Relaxed crystal structures

RhTe6Cl3 (R-3c), relaxed in r2SCAN+rVV10:
{"group": "R-3c", "cell": {"a": 15.098, "c": 9.676}, "sites": [["Rh", "6a", 0, 0, 0.25], ["Te", "36f", 0.1693, 0.0924, 0.0944], ["Cl", "18e", 0.2562, 0, 0.25]]}

RhTe6Cl3 (R-3c), relaxed in r2SCAN+rVV10:
{"group": "R-3c", "cell": {"a": 13.857, "c": 10.105}, "sites": [["Rh", "6b", 0, 0, 0], ["Te", "36f", 0.1788, 0.0921, 0.1575], ["Cl", "18e", 0.403, 0, 0.25]]}

IrTeCl (C2/m), relaxed in r2SCAN+rVV10:
{"group": "C2/m", "cell": {"a": 13.016, "b": 3.74, "c": 6.703, "beta": 119.65}, "sites": [["Ir", "4i", 0.2471, 0, 0.2484], ["Te", "4i", 0.3679, 0, 0.0376], ["Cl", "4i", 0.1358, 0, 0.468]]}

RhI2Cl (C2/c), relaxed in r2SCAN+rVV10:
{"group": "C2/c", "cell": {"a": 6.444, "b": 11.494, "c": 13.015, "beta": 104.89}, "sites": [["Rh", "8f", 0.0115, 0.1692, 0.0006], ["Cl", "8f", 0.2345, 0.3171, 0.1058], ["I", "8f", 0.2148, 0.9942, 0.1198], ["I", "8f", 0.238, 0.6733, 0.1192]]}

Rh2I5Cl (Cc), relaxed in r2SCAN+rVV10:
{"group": "Cc", "cell": {"a": 6.626, "b": 11.626, "c": 13.555, "beta": 108.13}, "sites": [["Rh", "4a", 0.006, 0.1686, 0], ["Rh", "4a", 0.9947, 0.8326, -0.0005], ["Cl", "4a", 0.2481, 0.3144, 0.0998], ["I", "4a", 0.2239, 0.9989, 0.1194], ["I", "4a", 0.2515, 0.676, 0.1177], ["I", "4a", 0.7484, 0.6761, 0.8774], ["I", "4a", 0.775, 0.0039, 0.8847], ["I", "4a", 0.7539, 0.3284, 0.8864]]}
